Relaxed point defects in In2W3O12 (Pbcn)

Each is one defect in a periodic cell, named by the atoms that it adds and removes. Nearby atoms may have rearranged, and its site needn't be the most stable one. Unless it was free, the lattice is the bulk crystal's, which may come from another functional.

One interstitial Ni atom (In8NiO48W12, charge +2, atomic moments summing to 1.9 μB), loosely relaxed in r2SCAN:
69
Lattice="0 9.7001 0 0 0 9.7956 13.4124 0 0" pbc="T T T"
O 9.93 6.427 0.13
O 10.269 1.76 0.218
O 3.543 3.342 0.158
In 1.56 2.4 0.253
In 5.12 7.215 0.296
O 13.123 1.648 0.836
O 7.098 6.595 0.773
O 11.487 8.926 0.939
O 8.456 4.03 0.955
O 7.38 1.026 1.174
W 11.505 0.976 1.222
W 8.635 5.793 1.168
O 12.727 6.138 1.2
O 1.477 4.18 1.634
O 5.286 8.728 1.795
O 4.337 5.819 1.899
Ni 3.405 3.775 2.086
O 2.6 1.88 2.212
W 0.101 5.131 2.408
W 6.488 0.182 2.456
O 11.169 1.265 2.94
O 8.989 6.162 2.875
O 12.315 4.034 3.111
O 7.626 8.946 3.438
O 5.611 1.376 3.459
O 0.843 6.135 3.648
W 4.678 5.79 3.683
W 1.997 1.137 3.789
O 1.873 9.061 3.789
O 4.32 4.004 3.933
O 0.417 1.818 4.14
O 6.317 6.265 4.075
In 11.8 2.487 4.574
O 3.541 6.773 4.59
In 8.301 7.256 4.567
O 10.157 8.168 4.966
O 3.091 1.653 5.069
O 9.831 3.056 5.056
In 1.568 7.432 5.193
In 5.085 2.367 5.278
O 6.953 3.318 5.515
O 12.978 8.001 5.553
O 8.704 5.598 5.821
O 11.61 0.83 5.891
W 8.581 3.845 6.045
O 12.658 3.759 6.037
W 11.446 8.764 6.034
O 7.465 8.188 6.281
O 5.635 0.718 6.45
O 1.324 5.741 6.522
O 2.274 8.523 6.869
O 4.312 3.393 7.015
W 0.126 4.661 7.281
W 6.749 9.383 7.372
O 11.093 8.354 7.729
O 8.817 3.497 7.77
O 8.027 0.692 8.091
O 12.366 5.64 8.172
O 0.966 3.542 8.402
O 5.815 8.573 8.647
W 1.999 8.653 8.627
W 4.788 3.795 8.672
O 5.086 5.531 8.764
O 0.35 8.149 8.996
O 2.227 0.661 9.113
O 6.261 2.928 9.064
In 11.799 7.282 9.42
In 8.305 2.306 9.487
O 3.121 7.61 9.542

One interstitial Ni atom (In8NiO48W12, charge +4, atomic moments summing to 3.7 μB), loosely relaxed in r2SCAN:
69
Lattice="0 9.7001 0 0 0 9.7956 13.4124 0 0" pbc="T T T"
O 10.408 1.766 0.08
In 5.155 7.301 0.124
In 1.544 2.417 0.37
O 3.765 3.129 0.506
O 7.082 6.515 0.511
O 13.179 1.474 0.906
O 8.644 4.082 0.968
W 8.658 5.868 1.027
O 11.391 8.882 0.961
W 11.507 0.937 1.214
O 7.702 1.191 1.274
O 12.587 6.102 1.253
O 5.589 8.979 1.406
O 1.215 4.045 1.685
O 4.46 6.284 1.943
O 2.598 1.632 2.261
Ni 4.141 2.707 2.301
W 6.605 0.347 2.355
W 13.409 5.11 2.467
O 8.97 6.415 2.691
O 11.1 1.31 2.904
O 5.439 1.598 3.138
O 12.208 4.107 3.314
O 7.51 9.081 3.515
W 4.734 5.82 3.614
O 0.856 6.156 3.609
O 4.473 3.948 3.679
W 1.956 1.051 3.915
O 1.976 8.994 3.978
O 6.355 6.31 4.086
O 0.34 1.666 4.162
In 8.308 7.286 4.484
In 11.747 2.462 4.602
O 3.585 6.606 4.685
O 10.224 8.138 4.865
O 3.091 1.769 5.07
O 9.761 2.966 5.066
In 1.626 7.289 5.24
In 5.076 2.432 5.361
O 6.889 3.405 5.503
O 13.033 7.983 5.543
O 8.788 5.599 5.656
O 11.594 0.783 5.896
O 5.805 0.626 6.049
W 8.56 3.882 5.99
W 11.476 8.717 6.006
O 12.67 3.564 6.19
O 7.774 8.242 6.296
O 1.331 5.595 6.471
O 2.218 8.502 6.895
W 6.813 9.415 7.211
O 4.378 3.147 7.251
W 0.165 4.571 7.336
O 8.824 3.628 7.727
O 11.112 8.282 7.687
O 7.877 0.833 8.095
O 12.443 5.622 8.192
O 5.747 8.538 8.324
O 1.09 3.57 8.504
W 1.977 8.758 8.646
O 4.824 5.49 8.816
W 4.82 3.737 8.861
O 2.213 0.794 9.046
O 0.347 8.229 9.076
O 6.419 3.166 9.253
In 8.479 2.418 9.428
In 11.851 7.277 9.423
O 3.145 7.798 9.575
O 9.918 6.483 9.74

One interstitial Ni atom (In8NiO48W12), loosely relaxed in r2SCAN:
69
Lattice="0 9.7001 0 0 0 9.7956 13.4124 0 0" pbc="T T T"
O 3.472 3.322 0.028
O 9.945 6.656 0.003
In 1.598 2.395 0.317
In 5.254 7.161 0.331
O 13.058 1.585 0.646
O 7.188 6.232 0.7
O 8.918 3.962 0.994
O 11.498 8.93 1.032
W 11.453 1 1.115
O 7.512 1.137 1.196
W 8.885 5.839 1.161
O 12.764 6.339 1.285
O 0.908 3.958 1.635
O 5.547 8.738 1.781
O 4.472 5.991 1.937
O 2.299 1.285 2.012
Ni 10.465 4.044 2.007
W 13.2 5.067 2.434
W 6.652 0.252 2.478
O 11.052 1.456 2.802
O 9.087 6.546 2.781
O 11.811 4.159 3.271
O 5.744 1.374 3.516
O 7.843 9.099 3.475
W 1.837 1.009 3.709
W 4.748 5.835 3.691
O 0.682 5.888 3.735
O 0.351 1.93 4.021
O 1.554 8.967 3.955
O 4.64 4.116 4.115
O 6.356 6.469 4.102
In 11.759 2.431 4.592
O 3.51 6.747 4.59
In 8.286 7.306 4.568
O 3.106 1.597 4.805
O 10.171 8.119 5.092
O 9.771 2.817 5.197
In 1.55 7.222 5.194
In 5.023 2.358 5.267
O 8.741 5.505 5.615
O 6.954 3.208 5.701
O 12.955 7.739 5.722
O 11.816 0.716 5.813
O 12.541 3.718 6.091
W 8.582 3.802 6.086
W 11.507 8.688 6.103
O 7.506 8.233 6.298
O 5.504 0.639 6.462
O 1.339 5.586 6.576
O 2.298 8.398 6.836
O 4.319 3.326 7.036
W 0.056 4.603 7.324
W 6.745 9.43 7.36
O 8.864 3.69 7.842
O 11.133 8.471 7.829
O 7.976 0.877 7.945
O 12.352 5.665 8.21
O 0.833 3.466 8.441
W 2.076 8.704 8.579
W 4.752 3.816 8.689
O 4.946 5.586 8.719
O 6.015 8.58 8.735
O 2.169 0.76 8.864
O 0.461 8.135 9.036
O 6.275 3.037 9.168
In 8.303 2.39 9.45
In 11.912 7.352 9.451
O 3.308 7.859 9.549
O 10.233 1.586 9.753

One interstitial Ni atom (In8NiO48W12, charge -2), loosely relaxed in r2SCAN:
69
Lattice="0 9.7001 0 0 0 9.7956 13.4124 0 0" pbc="T T T"
O 9.873 6.434 0.027
O 10.121 1.589 0.146
Ni 0.012 4.635 0.145
In 1.4 2.636 0.196
In 5.046 7.287 0.328
O 7.059 6.555 0.709
O 12.885 1.337 0.807
O 8.523 4.052 0.98
O 7.393 1.229 1.149
W 8.627 5.823 1.129
O 11.214 8.74 1.123
W 11.288 0.828 1.282
O 12.647 5.885 1.349
O 5.456 8.861 1.725
O 2.105 1.258 1.783
O 4.286 6.179 1.996
W 6.676 0.243 2.432
W 0.225 4.771 2.628
O 9.009 6.207 2.825
O 10.972 1.336 2.967
O 1.337 3.412 3.023
O 7.976 8.983 3.185
O 1.046 6.189 3.398
W 1.811 1.22 3.543
O 12.168 4.156 3.465
O 5.904 1.281 3.641
W 4.725 5.944 3.709
O 2.011 9.164 3.895
O 4.936 4.206 4.005
O 6.283 6.749 3.989
O 0.152 1.402 4.223
O 3.125 1.926 4.544
In 8.279 7.304 4.498
In 11.812 2.435 4.674
O 3.539 6.663 4.815
O 9.833 3.174 5.021
In 1.532 7.421 5.055
O 10.171 7.917 5.113
In 5.009 2.432 5.207
O 12.986 8.217 5.482
O 7.056 2.994 5.689
O 8.371 5.584 5.752
O 11.248 0.775 5.978
W 8.569 3.839 6.06
O 7.444 8.458 6.088
W 11.415 8.71 6.115
O 0.927 5.799 6.329
O 12.52 3.471 6.411
O 5.355 0.735 6.516
O 4.452 3.527 6.909
O 2.142 8.429 6.878
W 0.306 4.447 7.329
W 6.637 9.48 7.293
O 1.732 3.43 7.547
O 8.981 3.609 7.781
O 11.23 8.217 7.819
O 7.856 0.858 8.011
O 12.629 5.474 8.508
W 4.733 3.852 8.635
O 5.922 8.47 8.561
W 1.887 8.809 8.602
O 1.84 0.861 8.781
O 4.75 5.628 8.863
O 6.344 3.213 9.034
O 0.345 8.146 9.174
In 8.291 2.426 9.42
In 11.9 7.18 9.63
O 3.209 8.116 9.585
O 3.594 3.08 9.735

One interstitial Ni atom (In8NiO48W12, charge -1, atomic moments summing to 1 μB), loosely relaxed in r2SCAN:
69
Lattice="0 9.7001 0 0 0 9.7956 13.4124 0 0" pbc="T T T"
O 10.158 1.537 0.037
O 9.897 6.451 0.061
In 5.057 7.272 0.34
In 1.505 2.533 0.465
O 7.059 6.476 0.696
O 12.919 1.395 0.833
O 8.604 4.025 0.976
W 8.641 5.798 1.136
O 11.299 8.74 1.12
W 11.304 0.83 1.217
O 7.404 1.259 1.191
O 12.792 5.8 1.184
O 5.494 8.845 1.727
O 2.281 1.194 1.897
O 4.29 6.155 2.001
W 6.67 0.257 2.457
W 0.305 4.768 2.55
O 8.988 6.194 2.837
O 10.871 1.344 2.87
O 1.441 3.436 3.041
O 7.963 9.006 3.233
O 12.238 4.139 3.344
O 1.027 6.201 3.347
W 1.841 1.244 3.635
O 5.838 1.267 3.658
W 4.719 5.917 3.717
O 4.892 4.18 4.037
O 6.282 6.701 4.009
O 2.061 9.199 3.981
O 0.119 1.408 4.117
In 11.73 2.401 4.523
In 8.267 7.3 4.514
O 3.046 1.975 4.74
O 3.526 6.66 4.805
O 9.819 3.21 4.98
In 1.563 7.467 5.012
O 10.179 7.87 5.14
In 5.008 2.425 5.258
O 12.994 8.196 5.441
O 7.034 3.026 5.728
O 8.384 5.596 5.799
O 11.247 0.765 5.88
W 8.57 3.847 6.067
O 0.926 5.759 6.108
O 7.431 8.46 6.09
W 11.43 8.709 6.088
O 12.569 3.42 6.209
O 5.338 0.731 6.563
O 2.103 8.4 6.915
O 4.328 3.491 6.966
W 0.088 4.606 7.139
W 6.632 9.464 7.313
O 9.023 3.582 7.771
O 11.306 8.269 7.814
O 7.849 0.842 8.032
O 1.325 3.822 8.156
O 12.42 5.482 8.307
O 5.937 8.432 8.574
W 1.884 8.821 8.631
W 4.723 3.846 8.667
O 1.769 0.883 8.814
O 4.663 5.62 8.886
O 6.369 3.261 8.999
O 0.386 8.063 9.214
In 8.293 2.413 9.418
In 11.894 7.177 9.618
O 3.236 8.181 9.598
O 3.618 3.034 9.779
Ni 0.273 4.617 9.771

One interstitial Ni atom (In8NiO48W12, charge +1, atomic moments summing to 1 μB), loosely relaxed in r2SCAN:
69
Lattice="0 9.7001 0 0 0 9.7956 13.4124 0 0" pbc="T T T"
O 9.889 6.425 0.041
O 10.307 1.88 0.23
O 3.551 3.383 0.197
In 1.588 2.442 0.321
In 5.105 7.223 0.294
O 13.154 1.533 0.81
O 7.101 6.648 0.785
O 11.347 8.958 0.864
O 8.42 4.063 0.968
W 8.633 5.825 1.145
W 11.5 0.989 1.206
O 7.439 1.055 1.213
O 12.508 6.309 1.372
O 1.038 4.169 1.459
O 5.272 8.81 1.729
O 4.399 5.841 1.855
Ni 3.839 3.802 2.111
O 2.615 1.911 2.232
W 13.332 5.158 2.431
W 6.497 0.195 2.453
O 9.046 6.206 2.836
O 11.196 1.249 2.937
O 12.119 4.099 3.196
O 7.6 8.901 3.418
O 5.655 1.364 3.504
O 0.883 6.039 3.638
W 4.68 5.741 3.656
W 1.997 1.163 3.779
O 1.827 9.084 3.758
O 4.39 3.967 4.021
O 0.43 1.889 4.133
O 6.332 6.222 4.053
In 8.278 7.219 4.544
In 11.807 2.482 4.585
O 3.557 6.764 4.555
O 10.148 8.138 4.928
O 3.108 1.6 5.08
O 9.818 2.984 5.104
In 1.579 7.394 5.123
In 5.073 2.353 5.322
O 12.968 7.938 5.5
O 6.963 3.269 5.612
O 8.717 5.568 5.792
O 11.633 0.785 5.863
W 11.45 8.718 5.989
O 12.641 3.744 6.086
W 8.594 3.823 6.082
O 7.53 8.194 6.283
O 5.66 0.689 6.464
O 1.326 5.736 6.521
O 2.191 8.547 6.824
O 4.295 3.359 7.071
W 0.164 4.634 7.303
W 6.801 9.381 7.379
O 11.101 8.292 7.682
O 8.86 3.536 7.816
O 8.064 0.715 8.101
O 1.044 3.482 8.347
O 12.446 5.591 8.278
O 5.885 8.551 8.649
W 1.97 8.69 8.591
W 4.793 3.796 8.715
O 5.106 5.538 8.759
O 0.337 8.164 9.018
O 2.2 0.691 9.088
O 6.27 2.91 9.08
In 11.791 7.28 9.418
In 8.313 2.333 9.511
O 3.136 7.657 9.46

One interstitial Ni atom (In8NiO48W12, charge +3, atomic moments summing to 2.8 μB), loosely relaxed in r2SCAN:
69
Lattice="0 9.7001 0 0 0 9.7956 13.4124 0 0" pbc="T T T"
O 10.266 1.738 0.22
O 3.551 3.348 0.177
O 9.934 6.46 0.153
In 1.571 2.371 0.25
In 5.122 7.206 0.29
O 13.119 1.689 0.845
O 7.097 6.582 0.776
O 8.488 4.033 0.93
O 11.53 8.932 0.95
O 7.368 1.009 1.181
W 11.516 0.984 1.229
W 8.64 5.795 1.172
O 12.738 6.125 1.178
O 1.504 4.19 1.671
O 5.292 8.692 1.81
O 4.333 5.79 1.882
Ni 3.377 3.806 2.062
O 2.599 1.898 2.204
W 0.104 5.146 2.414
W 6.475 0.169 2.466
O 11.17 1.275 2.944
O 8.983 6.141 2.888
O 12.317 4.062 3.133
O 5.583 1.362 3.454
O 7.619 8.958 3.467
O 0.819 6.178 3.64
W 4.672 5.788 3.669
W 1.995 1.15 3.784
O 1.87 9.077 3.784
O 4.294 4.001 3.906
O 0.414 1.825 4.141
O 6.307 6.265 4.08
In 11.806 2.5 4.573
O 3.524 6.771 4.557
In 8.283 7.249 4.564
O 9.828 3.066 5.041
O 10.152 8.15 4.962
O 3.083 1.661 5.069
In 1.569 7.454 5.188
In 5.077 2.361 5.268
O 6.943 3.323 5.488
O 12.98 8.046 5.559
O 8.703 5.594 5.832
O 11.559 0.842 5.887
W 8.567 3.835 6.031
W 11.429 8.771 6.034
O 12.679 3.719 6.076
O 7.478 8.165 6.3
O 5.666 0.72 6.438
O 1.302 5.751 6.503
O 2.295 8.516 6.863
O 4.325 3.382 7.018
W 0.136 4.667 7.295
W 6.756 9.376 7.374
O 11.078 8.358 7.728
O 8.799 3.455 7.754
O 8.038 0.677 8.104
O 12.356 5.646 8.165
O 1.004 3.591 8.444
W 2.009 8.638 8.621
O 5.808 8.579 8.647
W 4.796 3.792 8.674
O 5.105 5.524 8.752
O 0.356 8.134 8.974
O 2.24 0.645 9.111
O 6.267 2.922 9.07
In 11.803 7.296 9.417
In 8.303 2.285 9.506
O 3.126 7.587 9.533

One interstitial Ag atom (AgIn8O48W12, net moment 1 μB), relaxed in r2SCAN with the lattice free:
69
Lattice="-0.0121 9.6521 -0.0213 0.0382 -0.0215 9.7912 13.4824 9.6139 9.8226" pbc="T T T"
O 1.008 4.02 1.45
O 2.289 10.952 2.002
O 0.903 5.97 3.564
W 4.797 5.828 3.702
W 1.919 10.656 3.716
O 1.66 8.921 3.986
O 0.462 1.904 4.138
O 4.659 4.103 4.066
O 3.603 6.737 4.649
O 3.24 11.225 4.749
In 1.599 7.153 5.197
In 5.12 12.062 5.232
O 7.047 12.91 5.684
O 7.565 8.195 6.271
O 1.332 5.366 6.351
O 5.657 10.368 6.406
O 4.398 3.429 6.985
O 2.254 8.178 6.955
W 0.101 4.512 7.315
W 6.804 9.385 7.334
O 8.955 13.231 7.833
O 8.063 10.437 8.018
O 0.79 3.227 8.345
O 5.914 8.558 8.625
W 4.798 3.789 8.673
W 1.977 8.545 8.666
O 2.16 10.306 8.826
O 5.083 5.538 8.864
O 0.295 8.23 9.145
O 6.251 12.545 9.069
Ag 2.053 5.633 9.443
In 8.319 12.02 9.462
In 11.851 16.873 9.451
O 3.467 3.269 9.738
O 3.238 7.867 9.763
O 9.986 15.933 9.815
O 10.299 11.508 10.018
In 1.593 2.273 10.071
In 5.225 7.262 10.152
O 7.249 6.711 10.547
O 13.107 11.085 10.549
O 11.268 8.853 10.707
O 8.383 13.704 10.772
W 8.698 15.448 10.925
W 11.468 10.591 10.992
O 7.627 10.68 10.952
O 12.585 15.815 11.154
O 5.482 8.823 11.614
O 4.541 6.01 11.749
W 13.404 14.678 12.23
W 6.753 9.878 12.267
O 9.143 15.821 12.602
O 11.226 10.893 12.725
O 12.179 13.689 13.047
O 7.902 8.898 13.192
O 6.005 11.084 13.322
O 6.463 6.37 13.896
In 8.41 7.186 14.35
In 11.896 12.028 14.405
O 10.307 8.01 14.779
O 9.891 12.498 14.923
O 8.87 15.152 15.52
O 13.061 17.311 15.482
O 11.859 10.297 15.651
W 11.591 8.556 15.868
W 8.72 13.426 15.881
O 12.533 13.292 15.973
O 11.148 8.24 17.557
O 12.504 15.236 18.01
